Relaxed structures from a DFT study of a vacancy of Te in free-standing monolayer GaTe

They can include metastable forms and reference structures, such as a clean host or a free molecule. Learned potentials proposed many of the starting structures, and made any amorphous part.

A slab (Ga72Te71, charge -2), relaxed in r2SCAN+rVV10:
143
Lattice="24.3866 0 0 -12.1933 21.1194 0 0 0 21" pbc="T T F"
Te 0.096 2.292 7.848
Te 4.106 2.36 7.977
Te 2.025 5.926 8.006
Te -10.154 19.905 7.981
Te 10.107 19.925 8.012
Te 8.153 2.359 8.105
Te 6.114 5.876 8.072
Te 10.196 5.861 8.125
Te -0.013 9.386 8.119
Te 4.068 9.407 8.085
Te 8.147 9.385 8.099
Te 12.227 9.367 8.136
Te -2.043 12.899 8.138
Te 2.02 12.915 8.107
Te 6.094 12.909 8.084
Te 10.172 12.893 8.099
Te 14.248 12.88 8.125
Te -8.127 16.4 8.106
Te -4.073 16.424 8.117
Te -0.012 16.433 8.124
Te 4.051 16.433 8.108
Te 8.113 16.415 8.086
Te 12.194 16.408 8.074
Te -6.1 19.948 8.063
Te -2.035 19.954 8.117
Te 2.033 19.959 8.139
Te 6.091 19.958 8.122
Te 16.33 2.35 8.19
Te 12.233 2.352 8.155
Te 14.279 5.85 8.176
Te 18.356 5.828 8.212
Te -4.031 9.321 8.189
Te 16.299 9.349 8.176
Te -6.082 12.869 8.155
Te 20.447 2.354 8.277
Te -1.976 5.754 8.272
Ga 4.019 0.027 9.258
Ga 8.103 0.005 9.348
Ga 24.381 0 9.273
Ga 2.034 3.527 9.267
Ga 6.068 3.512 9.317
Ga 4.045 7.03 9.306
Ga 8.136 7.03 9.349
Ga 6.099 10.563 9.341
Ga 8.128 14.078 9.341
Ga 12.205 14.08 9.35
Ga -10.168 17.629 9.318
Ga -6.114 17.619 9.348
Ga 10.16 17.623 9.309
Ga 12.188 -0.002 9.392
Ga 10.175 3.512 9.385
Ga 14.281 3.498 9.43
Ga 0.047 7.034 9.417
Ga 12.228 7.02 9.398
Ga 16.326 7 9.446
Ga -6.05 10.522 9.43
Ga -2.018 10.55 9.412
Ga 14.26 10.54 9.398
Ga 2.023 10.555 9.355
Ga 10.178 10.551 9.363
Ga -8.115 14.072 9.385
Ga -4.065 14.085 9.392
Ga -0.008 14.082 9.376
Ga 4.062 14.081 9.351
Ga -2.048 17.608 9.374
Ga 2.026 17.605 9.377
Ga 6.096 17.61 9.357
Ga 4.08 21.112 9.414
Ga 8.156 21.083 9.422
Ga -1.75 3.358 9.55
Ga 18.385 3.487 9.506
Ga -3.987 6.973 9.503
Ga 3.931 0.077 11.685
Ga 24.08 0.312 11.711
Ga 5.946 3.525 11.744
Ga 1.618 3.632 11.705
Ga 4.047 7.048 11.733
Ga 10.145 17.614 11.736
Ga 14.146 17.728 11.745
Ga 8.056 0.019 11.774
Ga 12.162 0 11.818
Ga -0.756 2.792 11.753
Ga 10.123 3.513 11.811
Ga -0.015 7.041 11.85
Ga 8.127 7.028 11.774
Ga 12.223 7.019 11.824
Ga 14.259 10.545 11.824
Ga -2.026 10.562 11.84
Ga 2.019 10.565 11.783
Ga 6.098 10.568 11.765
Ga 10.174 10.553 11.789
Ga -8.141 14.115 11.811
Ga -4.08 14.106 11.818
Ga -0.015 14.089 11.803
Ga 4.059 14.083 11.777
Ga 8.123 14.076 11.766
Ga 12.203 14.089 11.775
Ga -2.067 17.619 11.801
Ga 2.016 17.607 11.804
Ga 6.084 17.608 11.784
Ga -6.149 17.653 11.774
Ga 4.064 21.112 11.842
Ga 20.31 0.014 11.854
Ga 18.472 3.445 11.932
Ga 14.272 3.491 11.858
Ga -3.907 6.914 11.929
Ga 16.342 6.991 11.874
Ga -6.047 10.532 11.858
Te 3.813 2.421 12.9
Te -10.351 20.129 12.9
Te 20.547 2.31 13.046
Te 8.029 2.368 13.013
Te -1.883 5.679 13.037
Te 2.07 5.914 13.034
Te 6.077 5.874 13
Te 4.075 9.397 13.007
Te 8.128 9.384 13.026
Te 2.032 12.918 13.039
Te 6.096 12.908 13.03
Te 10.163 12.909 13.026
Te 4.053 16.419 13.04
Te 8.125 16.413 13.008
Te 12.177 16.441 13.002
Te -8.197 16.502 13.014
Te -4.116 16.47 13.048
Te 10.138 19.893 13.037
Te -6.217 20.015 12.989
Te -2.096 19.968 13.048
Te 12.171 2.346 13.072
Te 16.303 2.323 13.112
Te 10.157 5.867 13.056
Te 14.251 5.853 13.096
Te -4.019 9.353 13.11
Te 0.018 9.42 13.078
Te 12.203 9.381 13.062
Te 16.283 9.371 13.096
Te -6.106 12.924 13.071
Te -2.046 12.935 13.072
Te 14.223 12.91 13.056
Te -0.027 16.441 13.052
Te 1.999 19.942 13.073
Te 6.074 19.912 13.08
Te 18.359 5.827 13.152

A slab (Ga72Te71, charge -2), relaxed in rev-vdW-DF2:
143
Lattice="24.6431 0 0 -12.3216 21.3416 0 0 0 21" pbc="T T F"
Te 0.088 2.322 7.812
Te 4.146 2.383 7.97
Te 2.047 5.984 7.996
Te -10.261 20.118 7.974
Te 10.217 20.136 8
Te 8.237 2.384 8.098
Te 12.36 2.376 8.145
Te 6.176 5.937 8.069
Te 10.301 5.921 8.118
Te -0.009 9.483 8.11
Te 4.113 9.503 8.081
Te 8.234 9.483 8.093
Te 12.355 9.466 8.129
Te -6.145 13.006 8.146
Te -2.064 13.038 8.125
Te 2.043 13.05 8.101
Te 6.158 13.045 8.077
Te 10.28 13.028 8.094
Te 14.398 13.017 8.119
Te -8.215 16.574 8.099
Te -4.117 16.597 8.11
Te -0.012 16.606 8.116
Te 4.095 16.604 8.101
Te 8.203 16.587 8.082
Te 12.322 16.583 8.07
Te -6.165 20.158 8.051
Te -2.057 20.164 8.11
Te 2.052 20.166 8.125
Te 6.158 20.164 8.111
Te 16.497 2.372 8.171
Te 20.653 2.369 8.224
Te -1.992 5.827 8.222
Te 14.427 5.91 8.163
Te 18.547 5.89 8.183
Te -4.074 9.425 8.171
Te 16.47 9.45 8.164
Ga -0.007 0.026 9.299
Ga 4.061 0.027 9.265
Ga 6.125 3.544 9.327
Ga 2.032 3.552 9.293
Ga 4.081 7.099 9.318
Ga -10.275 17.822 9.33
Ga 10.268 17.816 9.321
Ga 8.184 0.004 9.357
Ga 10.28 3.547 9.395
Ga 14.431 3.534 9.435
Ga 0.047 7.101 9.416
Ga 8.219 7.103 9.362
Ga 12.355 7.093 9.407
Ga 16.499 7.073 9.443
Ga -6.113 10.634 9.436
Ga -2.037 10.663 9.413
Ga 2.047 10.665 9.366
Ga 6.164 10.673 9.353
Ga 10.285 10.661 9.376
Ga 14.41 10.652 9.407
Ga -8.199 14.223 9.396
Ga -4.106 14.234 9.401
Ga -0.008 14.229 9.386
Ga 4.106 14.229 9.364
Ga 8.214 14.225 9.354
Ga 12.333 14.23 9.363
Ga -6.18 17.808 9.358
Ga -2.07 17.794 9.384
Ga 2.048 17.791 9.386
Ga 6.162 17.794 9.367
Ga -0.005 21.338 9.4
Ga 4.122 21.331 9.414
Ga 8.248 21.308 9.419
Ga -1.779 3.398 9.516
Ga 18.586 3.518 9.482
Ga -4.021 7.041 9.48
Ga 3.969 0.08 11.724
Ga 8.138 0.019 11.815
Ga 24.312 0.385 11.782
Ga -0.936 2.92 11.846
Ga 6.001 3.561 11.786
Ga 1.563 3.654 11.775
Ga 4.087 7.117 11.776
Ga 8.211 7.1 11.818
Ga 2.043 10.672 11.824
Ga 6.162 10.679 11.809
Ga 10.282 10.663 11.833
Ga -0.015 14.235 11.844
Ga 4.103 14.23 11.821
Ga 8.208 14.224 11.81
Ga 12.332 14.239 11.819
Ga -6.215 17.841 11.816
Ga -2.088 17.804 11.842
Ga 2.039 17.793 11.844
Ga 6.153 17.793 11.825
Ga 10.255 17.804 11.779
Ga 14.292 17.921 11.788
Ga 12.291 -0.001 11.857
Ga 20.539 -0.001 11.884
Ga 10.232 3.548 11.853
Ga 14.43 3.528 11.894
Ga 18.679 3.485 11.938
Ga -3.946 6.975 11.937
Ga 0.005 7.11 11.882
Ga 12.352 7.092 11.864
Ga 16.513 7.065 11.901
Ga -6.107 10.636 11.895
Ga -2.044 10.674 11.871
Ga 14.409 10.655 11.864
Ga -8.224 14.263 11.854
Ga -4.121 14.253 11.858
Ga 4.108 21.332 11.872
Te 3.839 2.448 12.953
Te -6.285 20.228 13.05
Te -10.469 20.351 12.954
Te 20.796 2.341 13.077
Te 8.112 2.393 13.072
Te 12.307 2.37 13.129
Te -1.894 5.712 13.074
Te 6.14 5.934 13.063
Te 10.266 5.928 13.115
Te 14.407 5.913 13.15
Te 2.094 5.983 13.114
Te 0.013 9.511 13.13
Te 4.12 9.492 13.066
Te 8.215 9.482 13.088
Te 12.334 9.478 13.122
Te 6.159 13.044 13.095
Te 10.271 13.044 13.089
Te 14.375 13.044 13.116
Te -6.166 13.053 13.129
Te -2.067 13.067 13.13
Te 2.053 13.051 13.099
Te -4.159 16.642 13.106
Te -0.026 16.613 13.11
Te 4.098 16.594 13.099
Te 8.215 16.586 13.067
Te 12.306 16.615 13.065
Te -8.284 16.676 13.073
Te 6.142 20.131 13.132
Te 10.239 20.097 13.116
Te -2.118 20.179 13.106
Te 2.023 20.155 13.13
Te 16.499 2.349 13.154
Te 18.561 5.883 13.188
Te -4.051 9.432 13.153
Te 16.457 9.465 13.15

A slab (Ga128Te127, charge -2), relaxed in r2SCAN+rVV10:
255
Lattice="32.5154 0 0 -16.2577 28.1592 0 0 0 21" pbc="T T F"
Te 0.088 2.297 7.837
Te 4.092 2.363 7.97
Te 2.023 5.928 8
Te -14.229 26.956 7.975
Te 14.169 26.966 8.005
Te 8.134 2.361 8.093
Te 12.203 2.352 8.136
Te 6.104 5.88 8.061
Te 10.178 5.867 8.11
Te 14.251 5.863 8.149
Te -0.011 9.39 8.118
Te 4.067 9.416 8.081
Te 8.14 9.394 8.093
Te 12.214 9.382 8.126
Te 2.023 12.919 8.114
Te 6.099 12.923 8.093
Te 10.172 12.906 8.11
Te 14.246 12.895 8.132
Te -0.014 16.432 8.134
Te 4.054 16.436 8.111
Te 8.126 16.429 8.103
Te 12.2 16.418 8.111
Te 16.273 16.411 8.128
Te -10.162 19.935 8.138
Te -6.107 19.946 8.144
Te 10.149 19.937 8.095
Te 14.224 19.934 8.095
Te 18.297 19.933 8.112
Te -2.047 19.951 8.141
Te 2.017 19.955 8.127
Te 6.083 19.95 8.112
Te -12.204 23.455 8.095
Te -8.14 23.468 8.116
Te -4.076 23.472 8.135
Te -0.012 23.475 8.141
Te 4.052 23.475 8.133
Te 8.113 23.467 8.114
Te 12.17 23.451 8.083
Te 16.249 23.455 8.064
Te -10.17 26.991 8.055
Te -6.104 26.994 8.115
Te -2.037 26.994 8.143
Te 10.152 26.994 8.12
Te 20.362 2.35 8.183
Te 24.457 2.348 8.196
Te 16.278 2.35 8.164
Te 22.406 5.85 8.204
Te 26.482 5.829 8.217
Te 18.327 5.858 8.177
Te -4.031 9.323 8.196
Te 24.427 9.349 8.205
Te 16.288 9.374 8.158
Te 20.36 9.365 8.185
Te -6.079 12.869 8.184
Te -2.041 12.9 8.151
Te 18.316 12.887 8.159
Te 22.38 12.879 8.178
Te -8.122 16.406 8.165
Te -4.073 16.422 8.153
Te 20.338 16.407 8.151
Te 2.031 26.995 8.153
Te 6.097 26.996 8.152
Te 28.572 2.354 8.261
Te -1.977 5.758 8.258
Ga 4.011 0.031 9.252
Ga 8.091 0.01 9.343
Ga 32.501 0.011 9.272
Ga 2.021 3.529 9.265
Ga 6.05 3.516 9.31
Ga 4.038 7.035 9.301
Ga 8.117 7.036 9.341
Ga 6.093 10.567 9.344
Ga 12.186 21.121 9.346
Ga 16.255 21.133 9.344
Ga -14.246 24.683 9.313
Ga -10.189 24.667 9.344
Ga 14.216 24.667 9.305
Ga 12.174 0.004 9.389
Ga 16.254 -0.001 9.411
Ga 10.146 3.519 9.373
Ga 14.231 3.515 9.407
Ga 18.32 3.509 9.431
Ga 0.045 7.033 9.411
Ga 12.198 7.032 9.384
Ga 16.283 7.026 9.418
Ga 20.37 7.015 9.446
Ga -2.014 10.544 9.422
Ga 14.242 10.55 9.394
Ga 18.321 10.542 9.423
Ga 22.399 10.531 9.446
Ga 2.023 10.554 9.36
Ga 10.164 10.554 9.365
Ga -8.104 14.058 9.432
Ga -4.056 14.073 9.421
Ga -0.005 14.077 9.39
Ga 4.061 14.081 9.361
Ga 8.129 14.081 9.358
Ga 12.202 14.075 9.373
Ga 16.275 14.071 9.395
Ga 20.347 14.065 9.419
Ga -10.154 17.598 9.408
Ga -6.098 17.603 9.412
Ga -2.041 17.602 9.4
Ga 2.023 17.603 9.38
Ga 6.092 17.602 9.364
Ga 10.16 17.6 9.359
Ga 14.232 17.601 9.366
Ga 18.299 17.6 9.386
Ga -12.2 21.134 9.375
Ga -8.142 21.134 9.39
Ga -4.079 21.128 9.397
Ga -0.012 21.126 9.393
Ga 4.056 21.125 9.38
Ga 8.125 21.122 9.362
Ga -2.047 24.646 9.397
Ga 2.025 24.645 9.399
Ga 6.096 24.644 9.39
Ga -6.119 24.652 9.379
Ga 10.16 24.651 9.361
Ga 12.22 28.125 9.414
Ga 4.073 28.155 9.42
Ga 8.151 28.151 9.423
Ga -1.754 3.36 9.535
Ga 22.421 3.496 9.454
Ga 26.519 3.484 9.504
Ga -3.982 6.968 9.503
Ga 24.463 6.995 9.47
Ga -6.042 10.512 9.455
Ga 3.925 0.081 11.68
Ga 32.203 0.328 11.712
Ga 5.928 3.529 11.737
Ga 1.602 3.629 11.705
Ga 4.041 7.051 11.728
Ga 14.204 24.657 11.732
Ga 18.198 24.783 11.74
Ga 8.046 0.024 11.769
Ga 12.149 0.007 11.816
Ga 16.24 -0.002 11.837
Ga 28.447 0.011 11.847
Ga -0.788 2.812 11.758
Ga 10.093 3.52 11.8
Ga 14.206 3.513 11.834
Ga -0.008 7.035 11.844
Ga 8.107 7.031 11.767
Ga 12.186 7.03 11.811
Ga 16.275 7.026 11.845
Ga -2.012 10.547 11.85
Ga 2.024 10.56 11.787
Ga 6.094 10.571 11.769
Ga 10.157 10.553 11.791
Ga 14.234 10.551 11.821
Ga -4.055 14.081 11.847
Ga -0.001 14.08 11.817
Ga 4.065 14.084 11.788
Ga 8.129 14.082 11.784
Ga 12.198 14.078 11.799
Ga 16.27 14.077 11.822
Ga 20.343 14.072 11.846
Ga -10.165 17.62 11.835
Ga -6.103 17.615 11.838
Ga -2.04 17.607 11.827
Ga 2.026 17.604 11.806
Ga 6.094 17.601 11.79
Ga 10.159 17.6 11.786
Ga 14.23 17.608 11.793
Ga 18.295 17.611 11.813
Ga -4.086 21.136 11.824
Ga -0.014 21.127 11.819
Ga 4.057 21.122 11.806
Ga 8.124 21.117 11.789
Ga 12.182 21.118 11.771
Ga 16.254 21.145 11.77
Ga -12.227 21.179 11.802
Ga -8.157 21.154 11.817
Ga -2.058 24.649 11.824
Ga 2.021 24.642 11.826
Ga 6.094 24.639 11.817
Ga 10.155 24.646 11.789
Ga -10.224 24.7 11.77
Ga -6.14 24.664 11.806
Ga 4.066 28.15 11.847
Ga 26.619 3.441 11.93
Ga 18.311 3.506 11.858
Ga 22.434 3.486 11.882
Ga -3.894 6.899 11.928
Ga 20.37 7.013 11.872
Ga 24.485 6.983 11.898
Ga -6.026 10.504 11.883
Ga 18.317 10.545 11.85
Ga 22.402 10.532 11.873
Ga -8.105 14.067 11.859
Ga 8.147 28.148 11.851
Te 3.803 2.422 12.897
Te -14.422 27.178 12.898
Te 28.696 2.306 13.04
Te 8.013 2.373 13.009
Te -1.869 5.662 13.034
Te 2.073 5.913 13.032
Te 6.068 5.875 12.999
Te 10.138 5.872 13.05
Te 4.079 9.398 13.013
Te 8.12 9.383 13.03
Te 6.103 12.915 13.041
Te 10.16 12.905 13.046
Te 8.129 16.426 13.044
Te 12.194 16.428 13.047
Te 10.157 19.938 13.043
Te 14.224 19.956 13.032
Te 12.19 23.45 13.015
Te 16.236 23.489 13.003
Te -12.273 23.555 13.011
Te 14.205 26.932 13.035
Te -6.167 27.015 13.05
Te -10.285 27.058 12.988
Te 16.246 2.344 13.095
Te 20.346 2.333 13.11
Te 24.462 2.315 13.129
Te 12.143 2.354 13.068
Te 22.4 5.842 13.132
Te 14.219 5.865 13.084
Te 18.306 5.857 13.112
Te -3.996 9.331 13.127
Te 0.029 9.409 13.086
Te 12.189 9.384 13.062
Te 16.264 9.381 13.092
Te 20.345 9.373 13.118
Te 24.43 9.358 13.132
Te -6.072 12.89 13.111
Te -2.02 12.918 13.094
Te 2.046 12.915 13.052
Te 14.227 12.905 13.068
Te 18.298 12.903 13.093
Te 22.371 12.897 13.113
Te -8.132 16.436 13.096
Te -4.069 16.442 13.094
Te 0 16.436 13.072
Te 4.066 16.431 13.052
Te 16.257 16.432 13.063
Te 20.32 16.432 13.085
Te 6.093 19.942 13.052
Te -10.192 19.985 13.07
Te -6.123 19.973 13.081
Te -2.048 19.96 13.079
Te 2.024 19.95 13.067
Te 18.274 19.964 13.052
Te 8.126 23.449 13.053
Te -8.189 23.512 13.05
Te -4.102 23.488 13.072
Te -0.021 23.472 13.078
Te 4.055 23.461 13.072
Te 10.153 26.948 13.089
Te -2.07 26.995 13.08
Te 2.015 26.982 13.093
Te 6.09 26.969 13.094
Te 26.506 5.816 13.163
